Relaxed surfaces of Ti5CN4 (R-3m)

Miller indices refer to the conventional cell with roughly a = 3.0 Å, c = 36.9 Å. A slab's termination, or an adsorbate's site, needn't be the most stable one. Unless it was free, the lattice is the bulk crystal's, which may come from another functional.

A (1 0 -1 10) slab with Cl added as an adsorbate (8 C, 1 Cl, 32 N and 40 Ti atoms), relaxed in r2SCAN with the first 40 atoms held:
81
Lattice="6.0147 0 0 0 15.0275 0 0 0 21.1293" pbc="T T F"
N 0 0.004 6.113
N 3.007 0.004 6.113
N 0 2.987 6.112
N 3.007 2.987 6.112
N 0 5.938 6.123
N 3.007 5.938 6.123
C 0 8.987 6.054
C 3.007 8.987 6.054
N 0 12.073 6.095
N 3.007 12.073 6.095
Ti 1.504 7.502 6.235
Ti 4.511 7.502 6.235
Ti 1.504 10.513 6.196
Ti 4.511 10.513 6.196
Ti 1.504 1.49 6.284
Ti 4.511 1.49 6.284
Ti 1.504 4.477 6.277
Ti 4.511 4.477 6.277
Ti 1.504 13.531 6.272
Ti 4.511 13.531 6.272
N 1.504 1.492 8.235
N 4.511 1.492 8.235
N 1.504 4.49 8.217
N 4.511 4.49 8.217
N 1.504 7.481 8.201
N 4.511 7.481 8.201
C 1.504 10.507 8.21
C 4.511 10.507 8.21
N 1.504 13.533 8.221
N 4.511 13.533 8.221
Ti 0 0.011 8.312
Ti 3.007 0.011 8.312
Ti 0 2.981 8.313
Ti 3.007 2.981 8.313
Ti 0 5.992 8.318
Ti 3.007 5.992 8.318
Ti 0 9.015 8.282
Ti 3.007 9.015 8.282
Ti 0 11.993 8.29
Ti 3.007 11.993 8.29
Ti 1.501 1.495 10.314
Ti 4.514 1.495 10.314
Ti 1.482 4.529 10.329
Ti 4.533 4.529 10.329
Ti 1.484 7.457 10.33
Ti 4.531 7.457 10.33
Ti 1.501 10.52 10.34
Ti 4.513 10.52 10.34
N 0 0.007 10.428
N 3.007 0.008 10.427
N 0 2.999 10.413
N 3.007 3.004 10.41
N 0 5.997 10.44
N 3.007 5.995 10.403
N 0 8.98 10.41
N 3.007 8.974 10.407
C 0 12.006 10.419
C 3.007 12.006 10.418
Ti 1.503 13.499 10.35
Ti 4.511 13.499 10.35
Ti 3.007 3.008 12.347
Ti 0 3.017 12.361
Ti 3.007 5.997 12.364
Ti 0 8.976 12.366
Ti 3.007 8.984 12.353
Ti 0 12 12.436
Ti 3.007 12.001 12.434
Ti 0 15.015 12.398
Ti 3.007 15.012 12.396
N 1.504 1.544 12.504
N 4.511 1.544 12.504
N 1.518 4.485 12.47
N 4.497 4.485 12.47
N 1.517 7.501 12.471
N 4.497 7.501 12.471
N 1.504 10.445 12.527
N 4.51 10.445 12.527
Ti 0 5.997 12.592
C 1.504 13.526 12.571
C 4.511 13.526 12.571
Cl 0 5.991 14.927

A (1 0 -1 10) slab with Cl added as an adsorbate (8 C, 1 Cl, 32 N and 40 Ti atoms), relaxed in r2SCAN with the first 40 atoms held:
81
Lattice="6.0147 0 0 0 15.0275 0 0 0 21.1293" pbc="T T F"
N 0 0.004 6.113
N 3.007 0.004 6.113
N 0 2.987 6.112
N 3.007 2.987 6.112
N 0 5.938 6.123
N 3.007 5.938 6.123
C 0 8.987 6.054
C 3.007 8.987 6.054
N 0 12.073 6.095
N 3.007 12.073 6.095
Ti 1.504 7.502 6.235
Ti 4.511 7.502 6.235
Ti 1.504 10.513 6.196
Ti 4.511 10.513 6.196
Ti 1.504 1.49 6.284
Ti 4.511 1.49 6.284
Ti 1.504 4.477 6.277
Ti 4.511 4.477 6.277
Ti 1.504 13.531 6.272
Ti 4.511 13.531 6.272
N 1.504 1.492 8.235
N 4.511 1.492 8.235
N 1.504 4.49 8.217
N 4.511 4.49 8.217
N 1.504 7.481 8.201
N 4.511 7.481 8.201
C 1.504 10.507 8.21
C 4.511 10.507 8.21
N 1.504 13.533 8.221
N 4.511 13.533 8.221
Ti 0 0.011 8.312
Ti 3.007 0.011 8.312
Ti 0 2.981 8.313
Ti 3.007 2.981 8.313
Ti 0 5.992 8.318
Ti 3.007 5.992 8.318
Ti 0 9.015 8.282
Ti 3.007 9.015 8.282
Ti 0 11.993 8.29
Ti 3.007 11.993 8.29
Ti 1.484 1.519 10.332
Ti 4.531 1.519 10.332
Ti 1.48 4.487 10.332
Ti 4.535 4.487 10.332
Ti 1.502 7.475 10.32
Ti 4.513 7.475 10.32
Ti 1.504 10.522 10.341
Ti 4.511 10.522 10.341
Ti 1.503 13.502 10.347
Ti 4.512 13.502 10.347
N 0 0.01 10.427
N 3.007 0.015 10.425
N 0 2.999 10.445
N 3.007 3 10.415
N 0 5.993 10.397
N 3.007 5.987 10.394
N 0 8.982 10.406
N 3.007 8.98 10.405
C 0 12.009 10.418
C 3.007 12.01 10.416
Ti 3.007 6.003 12.34
Ti 3.007 3.014 12.367
Ti 0 5.986 12.355
Ti 0 8.979 12.359
Ti 3.007 8.987 12.358
Ti 0 12.006 12.435
Ti 3.007 12.008 12.434
Ti 0 15.019 12.402
Ti 3.007 15.016 12.39
N 1.514 1.534 12.469
N 4.501 1.534 12.469
N 1.517 4.516 12.469
N 4.497 4.516 12.469
N 1.504 7.489 12.511
N 4.51 7.489 12.511
N 1.504 10.443 12.529
N 4.511 10.443 12.529
Ti 0 3 12.618
C 1.504 13.525 12.569
C 4.511 13.525 12.569
Cl 0 3.036 14.941

A (1 0 -1 10) slab (8 C, 32 N and 40 Ti atoms), relaxed in HSE06+D4 with the first 40 atoms held:
80
Lattice="6.0147 0 0 0 15.0275 0 0 0 21.1293" pbc="T T F"
N 0 0.004 6.113
N 3.007 0.004 6.113
N 0 2.987 6.112
N 3.007 2.987 6.112
N 0 5.938 6.123
N 3.007 5.938 6.123
C 0 8.987 6.054
C 3.007 8.987 6.054
N 0 12.073 6.095
N 3.007 12.073 6.095
Ti 1.504 7.502 6.235
Ti 4.511 7.502 6.235
Ti 1.504 10.513 6.196
Ti 4.511 10.513 6.196
Ti 1.504 1.49 6.284
Ti 4.511 1.49 6.284
Ti 1.504 4.477 6.277
Ti 4.511 4.477 6.277
Ti 1.504 13.531 6.272
Ti 4.511 13.531 6.272
N 1.504 1.492 8.235
N 4.511 1.492 8.235
N 1.504 4.49 8.217
N 4.511 4.49 8.217
N 1.504 7.481 8.201
N 4.511 7.481 8.201
C 1.504 10.507 8.21
C 4.511 10.507 8.21
N 1.504 13.533 8.221
N 4.511 13.533 8.221
Ti 0 0.011 8.312
Ti 3.007 0.011 8.312
Ti 0 2.981 8.313
Ti 3.007 2.981 8.313
Ti 0 5.992 8.318
Ti 3.007 5.992 8.318
Ti 0 9.015 8.282
Ti 3.007 9.015 8.282
Ti 0 11.993 8.29
Ti 3.007 11.993 8.29
Ti 1.504 1.493 10.266
Ti 4.511 1.493 10.266
Ti 1.504 4.51 10.271
Ti 4.511 4.51 10.271
Ti 1.504 7.466 10.276
Ti 4.511 7.466 10.276
Ti 1.504 10.527 10.305
Ti 4.511 10.527 10.305
Ti 1.504 13.497 10.307
Ti 4.511 13.497 10.307
N 0 0.005 10.396
N 3.007 0.005 10.396
N 0 2.994 10.377
N 3.007 2.994 10.377
N 0 5.995 10.353
N 3.007 5.995 10.353
N 0 8.982 10.37
N 3.007 8.982 10.37
C 0 12.008 10.386
C 3.007 12.008 10.386
Ti 0 3.01 12.283
Ti 3.007 3.01 12.283
Ti 0 5.992 12.272
Ti 3.007 5.992 12.272
Ti 0 8.98 12.287
Ti 3.007 8.98 12.287
Ti 0 15.012 12.328
Ti 3.007 15.012 12.328
N 1.504 1.555 12.446
N 4.511 1.555 12.446
Ti 0 12.01 12.371
Ti 3.007 12.01 12.371
N 1.504 4.498 12.453
N 4.511 4.498 12.453
N 1.504 7.483 12.452
N 4.511 7.483 12.452
N 1.504 10.434 12.467
N 4.511 10.434 12.467
C 1.504 13.527 12.512
C 4.511 13.527 12.512

A (1 0 -1 10) slab with Cl added as an adsorbate (8 C, 1 Cl, 32 N and 40 Ti atoms), relaxed in HSE06+D4 with the first 40 atoms held:
81
Lattice="6.0147 0 0 0 15.0275 0 0 0 21.1293" pbc="T T F"
N 0 0.004 6.113
N 3.007 0.004 6.113
N 0 2.987 6.112
N 3.007 2.987 6.112
N 0 5.938 6.123
N 3.007 5.938 6.123
C 0 8.987 6.054
C 3.007 8.987 6.054
N 0 12.073 6.095
N 3.007 12.073 6.095
Ti 1.504 7.502 6.235
Ti 4.511 7.502 6.235
Ti 1.504 10.513 6.196
Ti 4.511 10.513 6.196
Ti 1.504 1.49 6.284
Ti 4.511 1.49 6.284
Ti 1.504 4.477 6.277
Ti 4.511 4.477 6.277
Ti 1.504 13.531 6.272
Ti 4.511 13.531 6.272
N 1.504 1.492 8.235
N 4.511 1.492 8.235
N 1.504 4.49 8.217
N 4.511 4.49 8.217
N 1.504 7.481 8.201
N 4.511 7.481 8.201
C 1.504 10.507 8.21
C 4.511 10.507 8.21
N 1.504 13.533 8.221
N 4.511 13.533 8.221
Ti 0 0.011 8.312
Ti 3.007 0.011 8.312
Ti 0 2.981 8.313
Ti 3.007 2.981 8.313
Ti 0 5.992 8.318
Ti 3.007 5.992 8.318
Ti 0 9.015 8.282
Ti 3.007 9.015 8.282
Ti 0 11.993 8.29
Ti 3.007 11.993 8.29
Ti 1.5 1.492 10.265
Ti 4.514 1.492 10.265
Ti 1.468 4.535 10.278
Ti 4.547 4.535 10.278
Ti 1.476 7.441 10.285
Ti 4.539 7.441 10.285
Ti 1.501 10.526 10.305
Ti 4.513 10.526 10.305
Ti 1.506 13.496 10.31
Ti 4.509 13.496 10.31
N 0 0.003 10.399
N 3.007 0.007 10.396
N 0 2.992 10.379
N 3.007 3.006 10.376
N 0 5.999 10.412
N 3.007 5.99 10.366
N 0 8.982 10.377
N 3.007 8.971 10.375
C 0 12.007 10.387
C 3.007 12.005 10.387
Ti 0 3.016 12.29
Ti 3.007 3.008 12.277
Ti 3.007 5.993 12.29
Ti 0 8.968 12.296
Ti 3.007 8.981 12.285
Ti 0 15.012 12.332
Ti 3.007 15.014 12.33
N 1.505 1.551 12.441
N 4.51 1.551 12.441
N 1.52 4.48 12.407
N 4.495 4.48 12.407
N 1.52 7.5 12.404
N 4.495 7.5 12.404
Ti 0 12.005 12.373
Ti 3.007 12.006 12.372
Ti 0 5.988 12.501
N 1.505 10.435 12.46
N 4.51 10.435 12.46
C 1.503 13.527 12.507
C 4.511 13.527 12.507
Cl 0 5.993 14.83
